Relaxed surfaces of Zr5Si4 (P41212)

Miller indices refer to the conventional cell with roughly a = 7.1 Å, c = 13.1 Å. A slab's termination, or an adsorbate's site, needn't be the most stable one. Unless it was free, the lattice is the bulk crystal's, which may come from another functional.

A (110) slab (48 Si and 60 Zr atoms), relaxed in r2SCAN:
108
Lattice="10.0981 0 0 0 13.0627 0 0 0 30.1472" pbc="T T F"
Zr 1.717 3.071 7.68
Si 6.829 5.425 8.044
Si 3.211 7.663 8.035
Zr 9.387 4.862 8.277
Zr 4.294 5.09 8.281
Zr 5.785 8.017 8.254
Zr 0.623 8.22 8.282
Si 1.77 5.699 8.733
Si 8.271 7.269 8.814
Si 9.666 2.214 9.055
Si 3.849 2.48 9.112
Si 6.231 10.599 9.116
Si 0.486 10.826 9.149
Zr 5.042 13.05 9.183
Zr 6.79 2.865 9.407
Zr 3.31 10.222 9.423
Zr 1.76 0.526 9.544
Zr 8.328 12.505 9.525
Zr 8.358 9.366 10.688
Zr 1.745 3.688 10.758
Si 8.858 4.071 10.781
Si 4.694 4.234 10.782
Zr 0.009 6.53 10.758
Zr 3.284 6.98 10.83
Si 5.385 8.837 10.763
Si 1.23 9.008 10.773
Zr 6.783 6.075 10.87
Si 6.776 0.788 11.282
Si 3.339 12.267 11.305
Zr 9.337 1.602 11.777
Zr 4.31 1.696 11.765
Zr 5.803 11.358 11.767
Zr 0.764 11.472 11.795
Si 1.774 0.982 12.281
Si 8.326 12.113 12.285
Zr 6.809 3.272 12.55
Zr 3.289 9.801 12.553
Si 8.323 7.514 12.839
Si 1.771 5.574 12.853
Zr 4.324 4.896 13.309
Zr 9.348 4.945 13.285
Zr 0.741 8.147 13.276
Zr 5.783 8.195 13.303
Si 6.826 5.73 13.813
Si 3.269 7.351 13.811
Zr 0 0.008 14.313
Zr 6.802 0.464 14.3
Si 4.737 2.322 14.315
Si 8.842 2.465 14.309
Zr 1.762 2.828 14.321
Zr 8.329 10.257 14.332
Si 1.264 10.613 14.316
Si 5.358 10.755 14.319
Zr 3.298 12.624 14.313
Zr 6.818 3.726 15.815
Si 3.785 4.081 15.831
Si 9.789 4.224 15.829
Zr 1.751 6.093 15.835
Zr 5.049 6.54 15.834
Zr 8.345 6.995 15.847
Si 0.312 8.853 15.832
Si 6.305 8.996 15.838
Zr 3.287 9.359 15.826
Si 1.78 0.82 16.336
Si 8.322 12.261 16.334
Zr 9.365 1.664 16.844
Zr 0.725 11.427 16.838
Zr 4.309 1.616 16.871
Zr 5.799 11.476 16.862
Si 6.824 0.983 17.308
Si 3.278 12.105 17.295
Zr 1.76 3.27 17.594
Zr 8.339 9.803 17.597
Si 6.821 5.582 17.862
Si 3.275 7.513 17.866
Zr 9.344 4.827 18.381
Zr 4.285 4.941 18.352
Zr 5.811 8.133 18.37
Zr 0.739 8.227 18.382
Si 1.71 5.736 18.843
Si 8.371 7.319 18.865
Zr 1.765 0.448 19.317
Zr 8.365 12.607 19.277
Zr 5.04 -0.001 19.39
Si 9.763 2.305 19.384
Si 3.819 2.476 19.374
Zr 3.304 10.219 19.389
Si 6.289 10.602 19.366
Si 0.355 10.766 19.365
Zr 6.789 2.835 19.459
Zr 6.82 5.974 20.622
Zr 3.289 7.058 20.604
Zr 1.739 3.691 20.725
Zr 8.357 9.397 20.74
Si 8.917 4.067 21.031
Si 4.563 4.295 20.998
Zr 0.007 6.519 20.964
Si 1.2 9.011 21.035
Si 5.481 8.745 21.092
Si 6.876 0.738 21.333
Si 3.279 12.23 21.414
Zr 9.362 1.486 21.893
Zr 4.426 1.689 21.865
Zr 5.76 11.394 21.87
Zr 0.755 11.621 21.867
Si 1.838 1.131 22.113
Si 8.319 11.957 22.103
Zr 3.333 9.602 22.467

A (110) slab (48 Si and 60 Zr atoms), relaxed in r2SCAN with the first 46 atoms held:
108
Lattice="10.0981 0 0 0 13.0627 0 0 0 29.8592" pbc="T T F"
Zr 9.36 1.611 11.823
Zr 4.323 1.655 11.811
Zr 5.775 11.408 11.811
Zr 0.738 11.452 11.823
Si 1.781 0.942 12.261
Si 8.317 12.121 12.261
Zr 6.825 3.266 12.549
Zr 3.273 9.797 12.549
Si 1.781 5.589 12.837
Si 8.317 7.474 12.837
Zr 4.323 4.876 13.288
Zr 9.36 4.921 13.275
Zr 0.738 8.142 13.275
Zr 5.775 8.186 13.288
Si 6.826 5.727 13.802
Si 3.272 7.336 13.802
Zr 0 0 14.325
Zr 6.819 0.47 14.328
Si 4.761 2.323 14.33
Si 8.846 2.461 14.326
Zr 1.779 2.795 14.319
Zr 8.319 10.267 14.319
Si 1.253 10.602 14.326
Si 5.337 10.739 14.33
Zr 3.279 12.593 14.328
Zr 6.828 3.736 15.828
Si 3.797 4.07 15.821
Si 9.81 4.208 15.817
Zr 1.77 6.061 15.819
Zr 5.049 6.531 15.822
Zr 8.328 7.002 15.819
Si 0.288 8.855 15.817
Si 6.302 8.992 15.821
Zr 3.27 9.327 15.828
Si 1.777 0.805 16.346
Si 8.321 12.258 16.346
Zr 4.311 1.611 16.872
Zr 9.372 1.655 16.86
Zr 0.726 11.408 16.86
Zr 5.788 11.452 16.872
Si 6.83 0.942 17.31
Si 3.268 12.121 17.31
Zr 1.776 3.266 17.598
Zr 8.322 9.797 17.598
Si 6.83 5.589 17.886
Si 3.268 7.474 17.886
Zr 1.725 3.064 7.69
Zr 8.373 9.999 7.69
Si 6.839 5.432 8.033
Si 3.259 7.631 8.033
Zr 9.396 4.892 8.274
Zr 4.305 5.06 8.274
Zr 5.793 8.003 8.274
Zr 0.703 8.17 8.274
Si 1.79 5.66 8.77
Si 8.308 7.403 8.77
Si 9.679 2.248 9.094
Si 3.85 2.461 9.134
Si 6.248 10.602 9.134
Si 0.419 10.815 9.094
Zr 5.049 0 9.196
Zr 6.801 2.855 9.401
Zr 3.297 10.208 9.401
Zr 1.746 0.52 9.538
Zr 8.352 12.543 9.538
Zr 1.754 3.668 10.78
Si 8.867 4.068 10.774
Si 4.714 4.212 10.78
Zr 6.802 6.09 10.842
Zr 0 6.531 10.753
Zr 3.296 6.973 10.842
Si 5.384 8.85 10.78
Si 1.231 8.995 10.774
Zr 8.344 9.395 10.78
Si 6.782 0.808 11.295
Si 3.316 12.254 11.295
Zr 4.299 4.93 18.342
Zr 5.799 8.133 18.342
Zr 9.358 4.83 18.373
Zr 0.74 8.233 18.373
Si 1.726 5.744 18.849
Si 8.372 7.319 18.849
Zr 1.742 0.478 19.312
Zr 8.356 12.585 19.312
Zr 5.049 0 19.393
Si 9.754 2.318 19.391
Si 3.823 2.484 19.377
Si 6.275 10.579 19.377
Si 0.344 10.745 19.391
Zr 6.805 2.81 19.467
Zr 3.293 10.253 19.467
Zr 6.817 5.985 20.625
Zr 3.281 7.078 20.625
Zr 1.741 3.697 20.717
Zr 8.357 9.366 20.717
Zr 0 6.531 20.948
Si 8.927 4.056 21.031
Si 4.538 4.359 21.014
Si 5.56 8.703 21.014
Si 1.171 9.006 21.031
Si 6.85 0.686 21.376
Si 3.248 12.377 21.376
Zr 9.344 1.457 21.894
Zr 4.421 1.739 21.865
Zr 5.677 11.323 21.865
Zr 0.754 11.606 21.894
Si 1.826 1.159 22.118
Si 8.273 11.904 22.118

A (101) slab (32 Si and 40 Zr atoms), relaxed in r2SCAN:
72
Lattice="7.1405 0 0 0 14.887 0 0 0 27.4335" pbc="T T F"
Si 5.913 3.533 7.547
Si 4.477 14.625 7.641
Zr 6.848 1.096 8.052
Si 2.258 6.851 8.183
Zr 3.701 2.189 8.262
Zr 1.065 4.477 8.674
Si 5.832 10.163 8.784
Zr 4.582 5.486 8.899
Zr 6.083 12.925 8.998
Zr 1.275 10.822 9.219
Zr 7.117 7.847 9.331
Zr 3.584 8.772 9.541
Zr 2.529 13.909 9.65
Si 3.993 11.437 9.815
Si 4.943 0.367 9.91
Si 1.509 1.96 9.924
Zr 5.868 2.926 10.325
Si 3.22 3.745 10.471
Si 6.729 5.51 10.711
Zr 2.334 6.297 10.971
Si 5.011 7.253 11.168
Si 0.409 12.553 11.218
Si 1.488 8.908 11.302
Zr 7.134 0.39 11.471
Zr 6.098 10.161 11.634
Zr 4.837 13.199 11.815
Zr 3.554 1.4 12.084
Zr 1.056 3.723 12.127
Zr 2.576 11.212 12.13
Si 2.104 13.936 12.458
Zr 4.638 4.77 12.72
Zr 0.012 7.163 12.822
Si 6.103 2.437 13.112
Zr 3.587 8.147 13.368
Si 2.14 5.708 13.666
Si 1.063 9.605 13.654
Si 5.71 0.057 13.767
Si 4.633 11.047 13.779
Zr 0.016 12.505 14.066
Si 2.533 3.329 14.321
Zr 3.582 13.49 14.612
Zr 1.068 0.996 14.714
Si 5.674 6.717 14.976
Zr 4.626 2.042 15.306
Zr 7.125 4.366 15.349
Zr 6.146 9.44 15.304
Zr 1.267 7.453 15.618
Zr 2.528 10.492 15.799
Zr 3.563 5.375 15.963
Si 5.059 11.744 16.131
Si 3.979 8.099 16.216
Si 1.441 13.4 16.265
Zr 5.904 14.355 16.462
Si 3.159 0.255 16.722
Si 6.791 2.02 16.962
Zr 2.297 2.839 17.108
Si 5.079 3.805 17.51
Si 1.373 5.399 17.524
Si 0.423 9.215 17.618
Zr 6.1 6.744 17.784
Zr 0.013 11.881 17.892
Zr 3.546 12.805 18.102
Zr 4.845 9.83 18.214
Zr 2.513 7.727 18.435
Zr 1.012 0.279 18.535
Si 2.261 10.489 18.649
Zr 4.636 1.288 18.759
Zr 0.131 3.576 19.171
Si 5.828 13.801 19.25
Zr 3.278 4.669 19.381
Si 0.906 6.027 19.793
Si 2.343 2.232 19.887

A (100) slab (32 Si and 40 Zr atoms), relaxed in r2SCAN:
72
Lattice="7.1405 0 0 0 13.0627 0 0 0 30.0229" pbc="T T F"
Si 4.735 4.094 7.533
Zr 6.103 1.783 7.884
Zr 2.462 2.758 8.183
Zr 7.001 4.881 8.807
Si 5.818 12.222 8.947
Zr 1.235 13.037 9.03
Zr 3.788 6.067 9.187
Si 3.983 0.737 9.258
Si 6.276 7.394 9.446
Si 0.359 2.421 10.012
Si 2.354 8.854 9.988
Zr 4.832 3.248 10.245
Zr 3.564 11.277 10.248
Si 2.051 4.301 10.405
Zr 7.076 10.285 10.462
Si 5.759 5.701 11.117
Zr 2.534 1.67 11.416
Zr 4.595 8.172 11.409
Zr 6.075 0.492 11.467
Zr 1.085 6.953 11.482
Si 1.457 12.26 11.724
Si 5.015 10.772 12.418
Zr 0.007 3.706 12.537
Zr 3.591 4.87 12.492
Zr 2.31 9.807 12.69
Si 4.603 2.314 12.937
Si 6.745 8.995 12.894
Si 1.059 0.965 13.529
Si 3.208 7.342 13.594
Zr 5.893 6.53 13.787
Zr 0.007 11.477 13.918
Zr 3.564 12.608 13.916
Si 1.484 5.568 14.011
Si 5.002 4.078 14.675
Zr 6.103 1.606 15.018
Zr 2.498 2.823 15.037
Zr 1.037 8.138 15.005
Zr 4.642 9.355 14.985
Si 2.138 10.61 15.347
Si 5.657 12.099 16.012
Zr 7.134 4.946 16.105
Zr 3.576 6.077 16.107
Zr 1.247 13.061 16.236
Si 3.933 0.811 16.429
Si 6.081 7.496 16.493
Si 0.395 2.464 17.129
Si 2.537 8.845 17.086
Zr 4.83 3.275 17.333
Zr 7.133 10.237 17.486
Zr 3.549 11.401 17.53
Si 2.126 4.241 17.605
Si 5.684 5.728 18.298
Zr 6.056 0.422 18.541
Zr 2.545 1.64 18.614
Zr 1.065 7.023 18.556
Zr 4.607 8.202 18.607
Si 1.381 12.232 18.905
Zr 0.065 3.754 19.56
Si 5.089 10.832 19.618
Zr 3.576 4.746 19.775
Zr 2.308 9.78 19.778
Si 4.787 2.323 20.035
Si 6.781 8.952 20.011
Si 0.865 0.862 20.577
Si 3.157 7.268 20.765
Zr 3.352 12.598 20.836
Zr 5.905 6.505 20.993
Si 1.322 5.691 21.076
Zr 0.14 11.413 21.215
Zr 4.679 9.289 21.84
Zr 1.038 8.314 22.139
Si 2.405 10.625 22.49

A (001) slab (16 Si and 20 Zr atoms), relaxed in r2SCAN with the first 13 atoms held:
36
Lattice="7.1405 0 0 0 7.1405 0 0 0 27.5925" pbc="T T F"
Si 0.371 2.142 11.57
Si 4.626 5.033 11.708
Zr 6.105 0.009 12.421
Zr 2.535 3.562 12.376
Si 1.056 5.677 13.089
Si 3.941 1.428 13.227
Zr 6.08 3.577 13.561
Zr 1.256 1.256 14.031
Zr 3.577 6.08 14.502
Si 1.428 3.941 14.836
Si 5.677 1.056 14.974
Zr 0.009 6.105 15.642
Zr 3.562 2.535 15.686
Zr 6.075 5.744 7.591
Si 5.513 3.178 8.127
Zr 3.619 0.979 8.267
Si 1.512 6.275 8.463
Zr 7.061 1.178 9.048
Zr 3.481 4.665 9.155
Si 2.125 2.496 9.912
Si 5.104 6.701 9.931
Zr 7.129 4.652 10.232
Zr 4.825 2.318 10.762
Zr 2.543 7.135 11.26
Si 5.011 4.639 16.405
Si 2.141 0.35 16.519
Zr 0 2.54 16.764
Zr 2.291 4.807 17.297
Zr 4.597 7.083 17.983
Si 6.696 5.055 18.106
Si 2.52 2.086 18.17
Zr 4.584 3.595 18.964
Zr 1.055 7.082 19.009
Si 6.257 1.643 19.453
Zr 1.014 3.562 19.804
Si 2.992 5.505 19.947

A (221) slab (80 Si and 100 Zr atoms), relaxed in r2SCAN with the first 58 atoms held:
180
Lattice="10.0981 0 0 5.0491 26.6089 0 0 0 26.9168" pbc="T T F"
Si 5.337 7.116 11.293
Si 11.351 7.25 11.323
Zr 8.319 7.577 11.393
Si 8.321 18.832 11.504
Zr 6.825 1.29 11.981
Si 3.272 10.357 12.457
Zr 13.368 21.612 12.569
Si 6.302 21.939 12.639
Si 1.781 3.517 12.704
Si 10.386 22.074 12.669
Zr 5.775 9.424 12.801
Zr 10.837 9.466 12.821
Si 6.826 11.937 12.763
Zr 11.877 14.913 12.811
Si 8.846 15.243 12.867
Si 4.761 15.379 12.889
Zr 4.323 2.731 13.011
Zr 9.36 2.777 13.008
Zr 8.328 23.893 13.019
Si 8.317 5.367 13.062
Zr 5.049 24.356 13.105
Zr 3.273 7.703 13.22
Zr 6.819 17.198 13.243
Zr 11.868 24.817 13.197
Zr 10.098 17.659 13.336
Si 8.317 10.039 13.378
Zr 9.36 12.628 13.432
Zr 4.323 12.674 13.429
Zr 13.377 18.121 13.421
Si 4.761 0.027 13.551
Si 8.846 0.163 13.573
Zr 1.779 0.493 13.63
Zr 10.837 5.94 13.619
Zr 5.775 5.981 13.64
Si 6.826 3.469 13.678
Si 11.879 11.889 13.736
Si 5.337 19.941 13.771
Si 11.351 20.076 13.801
Zr 8.319 20.403 13.871
Si 3.272 5.049 13.983
Zr 6.825 14.116 14.459
Si 13.37 23.182 14.936
Zr 8.319 7.829 15.047
Si 11.351 8.156 15.118
Si 5.337 8.29 15.148
Si 11.879 16.342 15.183
Si 6.826 24.762 15.241
Zr 6.828 1.13 15.289
Si 3.797 1.459 15.346
Zr 5.775 22.25 15.279
Zr 10.837 22.291 15.3
Si 9.81 1.595 15.368
Zr 3.279 10.11 15.498
Zr 4.323 15.557 15.49
Zr 9.36 15.603 15.486
Si 8.317 18.192 15.541
Zr 10.098 10.572 15.583
Zr 6.819 11.033 15.676
Si 11.33 22.946 7.624
Si 8.275 11.299 7.674
Si 5.63 23.306 7.661
Zr 10.764 10.441 7.827
Si 3.854 16.301 7.821
Si 6.869 4.202 7.947
Zr 5.764 10.334 7.897
Si 9.539 16.509 7.861
Zr 8.412 22.709 7.88
Si 11.821 12.828 8
Zr 9.462 3.6 8.069
Zr 4.291 3.841 8.061
Zr 10.111 25.316 8.076
Zr 6.761 15.87 8.193
Zr 8.293 8.645 8.274
Zr 5.07 18.634 8.312
Zr 13.427 24.686 8.307
Si 9.604 0.877 8.439
Si 3.264 6.413 8.36
Zr 9.341 13.723 8.379
Si 3.898 1.154 8.482
Si 3.235 11.07 8.525
Zr 4.27 13.7 8.494
Zr 11.83 18.114 8.512
Zr 6.84 25.807 8.524
Si 10.508 20.863 8.606
Zr 5.827 6.762 8.66
Zr 10.763 6.945 8.7
Si 6.8 12.867 8.73
Zr 8.352 19.033 8.709
Si 6.311 21.074 8.668
Zr 6.79 1.453 8.839
Si 1.815 4.476 8.765
Si 8.311 5.919 9.05
Zr 13.441 21.51 9.069
Zr 11.856 15.122 9.409
Zr 3.258 8.769 10.06
Si 6.305 9.077 10.13
Si 8.4 24.192 10.075
Zr 1.749 2.075 10.24
Si 10.373 9.264 10.163
Si 6.776 17.38 10.316
Zr 10.856 23.156 10.317
Si 11.833 25.699 10.284
Si 8.869 2.399 10.381
Si 4.701 2.59 10.395
Zr 5.817 23.246 10.353
Zr 8.314 11.09 10.549
Zr 9.363 16.532 10.541
Zr 4.294 16.576 10.536
Si 13.397 19.167 10.536
Zr 5.061 11.538 10.599
Zr 8.34 21.491 10.736
Zr 6.797 4.368 10.826
Zr 10.102 4.824 10.842
Zr 11.82 11.986 10.768
Si 13.384 23.798 10.924
Zr 14.401 26.407 10.942
Zr 9.361 26.537 10.94
Zr 3.31 5.251 11.013
Si 9.779 13.819 11.021
Si 3.758 13.952 11.078
Zr 5.786 19.799 11.101
Zr 10.824 19.778 11.118
Zr 6.815 14.301 11.152
Si 11.868 17.245 11.201
Si 6.831 25.69 11.295
Zr 1.738 3.422 15.675
Zr 13.384 20.545 15.698
Zr 5.067 3.876 15.845
Zr 8.323 4.323 15.888
Si 8.345 22.855 15.898
Zr 9.348 25.447 15.9
Zr 14.425 25.492 15.891
Si 4.709 12.845 16.028
Si 8.874 13 16.057
Zr 11.86 13.383 16.135
Zr 10.855 18.788 16.086
Zr 5.81 18.873 16.122
Si 11.839 24.67 16.122
Si 6.793 16.319 16.184
Si 10.381 6.154 16.282
Si 6.306 6.327 16.315
Zr 3.254 6.634 16.383
Si 13.45 17.871 16.377
Zr 1.768 0.292 17.019
Si 8.304 9.446 17.368
Zr 8.39 20.523 17.366
Zr 6.796 13.936 17.627
Si 6.806 2.537 17.719
Zr 10.772 8.492 17.748
Si 11.878 11.048 17.741
Si 11.353 20.985 17.741
Zr 13.405 23.004 17.725
Zr 5.817 8.634 17.796
Si 5.461 21.181 17.817
Zr 4.276 1.715 17.94
Si 3.241 4.34 17.923
Zr 11.878 16.261 17.922
Zr 6.779 23.906 17.92
Zr 9.356 1.698 18.026
Si 3.862 14.272 17.965
Si 9.687 14.492 18.05
Si 3.253 9.003 18.132
Zr 10.121 23.405 18.123
Zr 8.297 6.759 18.18
Zr 8.379 17.366 18.158
Zr 11.823 26.168 18.25
Zr 4.295 11.566 18.346
Si 1.733 2.579 18.441
Zr 9.396 11.741 18.377
Zr 5.044 16.736 18.371
Si 6.832 11.183 18.526
Zr 10.767 4.963 18.607
Zr 5.769 5.076 18.551
Zr 13.457 19.36 18.557
Si 14.598 25.527 18.57
Si 8.903 25.728 18.617
Si 8.282 4.106 18.764
Si 10.653 18.794 18.775
Si 6.282 19.098 18.814
Zr 11.824 13.43 19.28

A (111) slab (48 Si and 60 Zr atoms), relaxed in r2SCAN with the first 43 atoms held:
108
Lattice="10.0981 0 0 5.0491 14.0046 0 0 0 29.1837" pbc="T T F"
Zr 1.776 1.226 11.731
Zr 13.377 11.104 12.043
Si 10.386 7.081 12.084
Si 6.302 7.208 12.138
Zr 10.098 11.544 12.21
Zr 3.27 7.517 12.265
Zr 6.819 11.981 12.382
Si 6.83 3.289 12.837
Zr 4.311 2.508 13.005
Zr 9.372 2.462 13
Si 14.859 13.709 13.052
Si 8.846 13.839 13.098
Zr 6.828 0.149 13.212
Si 3.268 5.047 13.516
Si 1.777 3.07 13.786
Si 8.321 10.065 13.804
Zr 5.788 9.123 14.005
Zr 10.824 9.086 13.977
Zr 8.322 7.318 14.085
Zr 5.788 5.512 14.166
Zr 10.824 5.549 14.194
Si 8.321 4.571 14.366
Si 11.875 11.566 14.385
Si 13.366 9.589 14.654
Zr 1.779 0.482 14.958
Si 8.846 0.797 15.073
Si 4.761 0.926 15.118
Zr 14.409 12.128 15.166
Zr 9.372 12.174 15.171
Si 6.83 11.347 15.334
Zr 6.819 2.654 15.788
Zr 3.27 7.118 15.906
Zr 10.098 3.092 15.961
Si 6.302 7.428 16.033
Zr 3.279 3.532 16.127
Si 10.386 7.555 16.086
Zr 11.874 13.41 16.44
Si 5.337 5.261 16.794
Si 11.351 5.388 16.847
Zr 8.328 9.284 16.753
Zr 5.049 9.724 16.919
Zr 8.319 5.697 16.974
Zr 11.868 10.161 17.092
Zr 4.956 13.363 7.556
Zr 6.909 0.029 8.135
Si 4.644 1.65 8.31
Si 9.017 1.72 8.255
Zr 4.442 4.295 8.312
Si 1.834 4.813 8.292
Zr 9.363 4.429 8.37
Zr 1.757 1.978 8.692
Si 13.354 11.854 8.973
Si 6.889 4.967 9.147
Si 8.322 6.935 9.08
Zr 5.768 10.863 9.252
Zr 10.814 10.934 9.289
Zr 10.88 7.189 9.424
Zr 13.372 9.123 9.36
Zr 5.728 7.4 9.498
Si 6.775 13.355 9.617
Si 3.261 6.329 9.693
Si 8.298 11.447 10.04
Zr 6.848 2.357 10.203
Si 3.837 2.659 10.382
Si 9.778 2.764 10.424
Zr 9.343 13.964 10.377
Zr 9.337 0.014 10.451
Si 11.869 13.125 10.684
Zr 1.748 4.475 11.151
Zr 8.312 8.936 11.186
Zr 5.055 4.929 11.254
Si 11.352 9.22 11.261
Si 5.316 9.385 11.367
Zr 8.367 5.314 11.498
Si 1.776 1.428 17.498
Zr 4.32 0.55 17.709
Zr 9.346 0.671 17.75
Si 9.769 11.824 17.759
Si 13.914 12.014 17.812
Zr 6.8 12.376 17.94
Si 8.314 3.233 18.185
Si 6.786 1.228 18.523
Si 3.254 8.25 18.468
Zr 3.262 5.476 18.765
Zr 5.736 7.262 18.795
Zr 10.823 7.277 18.846
Zr 5.791 3.728 18.88
Zr 10.835 3.663 18.855
Si 3.338 2.697 18.952
Si 6.837 9.819 19.124
Si 8.285 7.681 19.182
Zr 11.849 12.628 19.532
Zr 9.362 10.173 19.821
Zr 4.343 10.345 19.824
Si 8.909 12.892 19.921
Si 11.93 9.601 20.022
Si 14.744 13.105 20.065
Zr 1.769 0.857 20.207
Zr 8.317 5.146 20.346
Zr 8.365 1.933 20.628
Zr 5.032 1.233 20.739
Si 11.292 5.476 20.868
Si 5.314 5.608 20.889
Zr 3.168 7.338 21.06
Zr 6.803 11.801 21.065
Zr 3.3 3.754 21.374
Si 10.66 3.164 21.511
Si 6.251 3.478 21.584

A (201) slab (48 Si and 60 Zr atoms), relaxed in r2SCAN:
108
Lattice="7.1405 0 0 0 27.0837 0 0 0 25.3267" pbc="T T F"
Zr 6.202 1.799 7.598
Si 1.846 5.67 7.707
Zr 5.81 6.607 7.666
Si 3.337 7.516 7.765
Si 4.895 4.135 7.937
Si 5.862 26.073 7.855
Si 2.289 22.593 8.011
Zr 2.509 2.766 8.122
Si 5.933 19.088 8.165
Zr 1.292 26.819 8.192
Si 4.031 0.43 8.548
Zr 0.009 23.864 8.892
Zr 3.622 24.807 8.876
Zr 1.071 20.358 9.001
Zr 4.6 21.36 9.001
Zr 0.008 11.297 9.098
Zr 3.675 17.995 9.136
Zr 1.111 7.879 9.172
Si 4.339 15.395 9.159
Zr 6.85 16.74 9.247
Si 1.048 13.796 9.323
Zr 0.078 4.554 9.411
Zr 3.412 12.404 9.617
Si 0.445 1.817 9.815
Zr 4.52 8.983 9.773
Zr 3.616 5.627 9.95
Zr 4.893 2.558 10.236
Si 2.019 10.113 10.326
Si 6.146 6.905 10.499
Si 1.537 25.333 10.574
Si 6.751 21.838 10.742
Zr 6.136 26.638 10.651
Si 2.114 3.42 10.766
Si 1.469 18.169 10.805
Zr 2.364 22.676 10.826
Si 5.042 23.651 10.789
Zr 2.624 0.681 10.926
Zr 5.963 14.096 10.854
Si 3.2 20.052 10.923
Zr 5.845 19.213 10.975
Si 5.565 11.324 11.185
Si 4.868 16.61 11.197
Zr 2.384 15.304 11.255
Si 2.499 7.968 11.495
Si 5.746 4.704 11.731
Zr 1.127 12.245 11.75
Zr 7.089 9.22 12.24
Si 3.833 12.994 12.181
Zr 1.093 5.816 12.447
Zr 0.061 23.946 12.423
Si 4.684 0.896 12.576
Zr 0.06 2.381 12.581
Zr 3.497 10.318 12.618
Zr 1.063 20.419 12.561
Zr 7.067 17.092 12.709
Zr 3.63 25.029 12.746
Zr 4.634 6.991 12.766
Si 1.113 26.514 12.751
Zr 3.631 3.464 12.904
Zr 4.663 21.594 12.879
Si 0.263 14.416 13.146
Zr 3.519 18.19 13.086
Zr 4.697 15.165 13.577
Si 2.176 22.706 13.596
Si 6.07 19.442 13.832
Si 1.298 10.8 14.13
Zr 5.955 12.107 14.072
Si 1.995 16.086 14.141
Si 6.77 7.358 14.404
Zr 2.274 8.197 14.352
Zr 6.194 26.729 14.401
Si 1.471 3.759 14.538
Zr 5.934 4.734 14.501
Si 5.039 9.241 14.522
Zr 2.393 13.314 14.473
Si 3.181 5.572 14.585
Si 5.684 23.99 14.561
Zr 2.565 0.772 14.675
Si 5.107 2.077 14.753
Si 2.576 20.505 14.827
Si 5.589 17.298 15.001
Zr 1.322 24.852 15.09
Zr 0.046 21.783 15.377
Si 4.015 25.593 15.512
Zr 0.95 18.427 15.554
Zr 6.983 15.006 15.71
Zr 3.648 22.856 15.916
Si 4.618 13.614 16.003
Zr 3.28 10.67 16.079
Zr 0.105 9.415 16.191
Si 0.769 12.015 16.168
Zr 3.579 16.113 16.229
Zr 4.681 19.531 16.155
Zr 1.029 6.05 16.326
Zr 4.641 7.052 16.325
Zr 3.579 3.546 16.434
Zr 0.051 2.603 16.45
Si 0.461 26.98 16.778
Zr 4.862 0.591 17.134
Si 2.363 8.322 17.161
Zr 6.08 24.644 17.204
Si 5.859 4.817 17.316
Si 1.325 23.275 17.389
Si 2.292 1.337 17.471
Si 6.908 19.895 17.562
Si 5.416 21.74 17.62
Zr 2.24 20.803 17.661
Zr 2.632 25.611 17.729
